Relaxed crystal structures

Ba2AgAsS (P63/mmc), relaxed in r2SCAN+rVV10:
{"group": "P6_3/mmc", "cell": {"a": 4.577, "c": 16.249}, "sites": [["Ba", "4f", "1/3", "2/3", 0.1118], ["Ag", "2b", 0, 0, 0.25], ["As", "2d", "1/3", "2/3", 0.75], ["S", "2a", 0, 0, 0]]}

Ba5Ag2As2S (C2/m), relaxed in r2SCAN+rVV10:
{"group": "I2/m", "cell": {"a": 10.359, "b": 6.652, "c": 10.761, "beta": 87.71}, "sites": [["S", "2a", 0, 0, 0], ["Ba", "2b", 0, 0.5, 0], ["Ba", "4i", 0.3018, 0, 0.0819], ["Ba", "4i", 0.8891, 0, 0.2724], ["As", "4i", 0.5846, 0, 0.2015], ["Ag", "4i", 0.1862, 0, 0.4008]]}

Ba2AgAs (Fm-3m), relaxed in r2SCAN+rVV10:
{"group": "Fm-3m", "cell": {"a": 7.97}, "sites": [["Ba", "8c", 0.25, 0.25, 0.25], ["Ag", "4a", 0, 0, 0], ["As", "4b", 0.5, 0.5, 0.5]]}

TlAg2InS4 (I-4), relaxed in r2SCAN+rVV10:
{"group": "I-4", "cell": {"a": 5.884, "c": 11.439}, "sites": [["Ag", "2a", 0, 0, 0], ["Ag", "2c", 0, 0.5, 0.25], ["In", "2b", 0, 0, 0.5], ["Tl", "2d", 0, 0.5, 0.75], ["S", "8g", 0.253, 0.256, 0.1222]]}

TlAg2InS4 (I-4), relaxed in r2SCANh:
{"group": "I-4", "cell": {"a": 5.914, "c": 11.47}, "sites": [["Ag", "2a", 0, 0, 0], ["Ag", "2c", 0, 0.5, 0.25], ["In", "2b", 0, 0, 0.5], ["Tl", "2d", 0, 0.5, 0.75], ["S", "8g", 0.2572, 0.2554, 0.1225]]}

Ag2PbMgS4 (I-4), relaxed in r2SCAN+rVV10:
{"group": "I-4", "cell": {"a": 5.842, "c": 11.376}, "sites": [["Ag", "2a", 0, 0, 0], ["Ag", "2c", 0, 0.5, 0.25], ["Mg", "2b", 0, 0, 0.5], ["Pb", "2d", 0, 0.5, 0.75], ["S", "8g", 0.257, 0.2555, 0.1212]]}

Ag6BiSbS8 (P-42m), relaxed in r2SCAN+rVV10:
{"group": "P-42m", "cell": {"a": 5.778, "c": 11.585}, "sites": [["Sb", "1a", 0, 0, 0], ["Bi", "1b", 0.5, 0.5, 0.5], ["Ag", "1c", 0, 0, 0.5], ["Ag", "1d", 0.5, 0.5, 0], ["Ag", "4m", 0, 0.5, 0.2475], ["S", "4n", 0.2376, 0.2376, 0.1189], ["S", "4n", 0.7505, 0.7505, 0.6282]]}

Ag4PbCd2SnS8 (P-4), relaxed in r2SCAN+rVV10:
{"group": "P-4", "cell": {"a": 5.858, "c": 11.46}, "sites": [["Sn", "1a", 0, 0, 0], ["Pb", "1d", 0.5, 0.5, 0.5], ["Ag", "1b", 0, 0, 0.5], ["Ag", "1c", 0.5, 0.5, 0], ["Cd", "2g", 0, 0.5, 0.2484], ["Ag", "2g", 0, 0.5, 0.7554], ["S", "4h", 0.2393, 0.2411, 0.1195], ["S", "4h", 0.7516, 0.7475, 0.6275]]}

LiTl5Ag4S10 (I-4), relaxed in r2SCAN+rVV10:
{"group": "I-4", "cell": {"a": 13.097, "c": 11.599}, "sites": [["Li", "2a", 0, 0, 0], ["Li", "2d", 0, 0.5, 0.75], ["Tl", "2b", 0, 0, 0.5], ["Tl", "2c", 0, 0.5, 0.25], ["Ag", "8g", 0.4052, 0.8034, 0.0056], ["Ag", "8g", 0.0979, 0.196, 0.2469], ["Tl", "8g", 0.3997, 0.7989, 0.4988], ["Tl", "8g", 0.1012, 0.2001, 0.7521], ["S", "8g", 0.1435, 0.047, 0.1203], ["S", "8g", 0.551, 0.856, 0.1326], ["S", "8g", 0.9478, 0.6512, 0.1241], ["S", "8g", 0.3467, 0.4488, 0.1232], ["S", "8g", 0.7467, 0.2541, 0.1247]]}

NaTl5Ag4S10 (I-4), relaxed in r2SCAN+rVV10:
{"group": "I-4", "cell": {"a": 13.329, "c": 11.573}, "sites": [["Na", "2a", 0, 0, 0], ["Na", "2d", 0, 0.5, 0.75], ["Tl", "2b", 0, 0, 0.5], ["Tl", "2c", 0, 0.5, 0.25], ["Ag", "8g", 0.3952, 0.7975, -0.0037], ["Ag", "8g", 0.1007, 0.2017, 0.2511], ["Tl", "8g", 0.3997, 0.8013, 0.5014], ["Tl", "8g", 0.1, 0.2, 0.7476], ["S", "8g", 0.1562, 0.0535, 0.1308], ["S", "8g", 0.548, 0.8432, 0.116], ["S", "8g", 0.9487, 0.6506, 0.1258], ["S", "8g", 0.3493, 0.4521, 0.1263], ["S", "8g", 0.7498, 0.2493, 0.1258]]}

LiTl5Ag4S10 (Pc), relaxed in r2SCAN+rVV10:
{"group": "Pc", "cell": {"a": 15.774, "b": 8.284, "c": 15.28, "beta": 87.57}, "sites": [["Li", "2a", 0.0005, 0.8748, -0.0001], ["Ag", "2a", 0.4, 0.8643, 0.1996], ["Ag", "2a", 0.8046, 0.8756, 0.4013], ["Ag", "2a", 0.2017, 0.8828, 0.5974], ["Ag", "2a", 0.5981, 0.8716, 0.8048], ["Ag", "2a", 0.8343, 0.6352, 0.1671], ["Ag", "2a", 0.2339, 0.6186, 0.3665], ["Ag", "2a", 0.6306, 0.6259, 0.5623], ["Ag", "2a", 0.0297, 0.6258, 0.7683], ["Li", "2a", 0.4319, 0.6243, 0.9667], ["Tl", "2a", -0.0016, 0.3752, -0.0014], ["Tl", "2a", 0.3984, 0.3749, 0.1989], ["Tl", "2a", 0.7993, 0.3728, 0.3989], ["Tl", "2a", 0.1972, 0.3771, 0.5983], ["Tl", "2a", 0.5989, 0.3779, 0.7994], ["Tl", "2a", 0.8344, 0.1241, 0.1658], ["Tl", "2a", 0.2351, 0.1263, 0.3675], ["Tl", "2a", 0.6334, 0.1269, 0.5682], ["Tl", "2a", 0.037, 0.1207, 0.7667], ["Tl", "2a", 0.4345, 0.124, 0.967], ["S", "2a", 0.93, 0.8766, 0.1458], ["S", "2a", 0.3245, 0.871, 0.3494], ["S", "2a", 0.7241, 0.8736, 0.5483], ["S", "2a", 0.1277, 0.8672, 0.7478], ["S", "2a", 0.5215, 0.8651, 0.9524], ["S", "2a", 0.9226, 0.3804, 0.1499], ["S", "2a", 0.3289, 0.376, 0.3532], ["S", "2a", 0.7244, 0.3792, 0.5509], ["S", "2a", 0.1241, 0.3788, 0.7507], ["S", "2a", 0.5194, 0.3836, 0.9489], ["S", "2a", 0.7592, 0.6284, 0.317], ["S", "2a", 0.1583, 0.6318, 0.5156], ["S", "2a", 0.559, 0.6291, 0.714], ["S", "2a", 0.959, 0.6337, 0.9192], ["S", "2a", 0.3579, 0.6232, 0.1108], ["S", "2a", 0.7579, 0.1198, 0.3165], ["S", "2a", 0.153, 0.1263, 0.5155], ["S", "2a", 0.5584, 0.1213, 0.72], ["S", "2a", 0.9624, 0.1159, 0.9187], ["S", "2a", 0.3593, 0.118, 0.1187]]}

LiTl5Ag4S10 (C2/m), relaxed in r2SCAN+rVV10:
{"group": "C2/m", "cell": {"a": 6.679, "b": 19.296, "c": 6.662, "beta": 109.69}, "sites": [["Tl", "2a", 0, 0, 0], ["Tl", "4g", 0, 0.2006, 0], ["Tl", "4g", 0, 0.4009, 0], ["Li", "2d", 0, 0.5, 0.5], ["Ag", "4h", 0, 0.0994, 0.5], ["Ag", "4h", 0, 0.302, 0.5], ["S", "4i", 0.7618, 0, 0.2617], ["S", "8j", 0.7667, 0.2006, 0.2586], ["S", "8j", 0.7597, 0.4005, 0.2544]]}
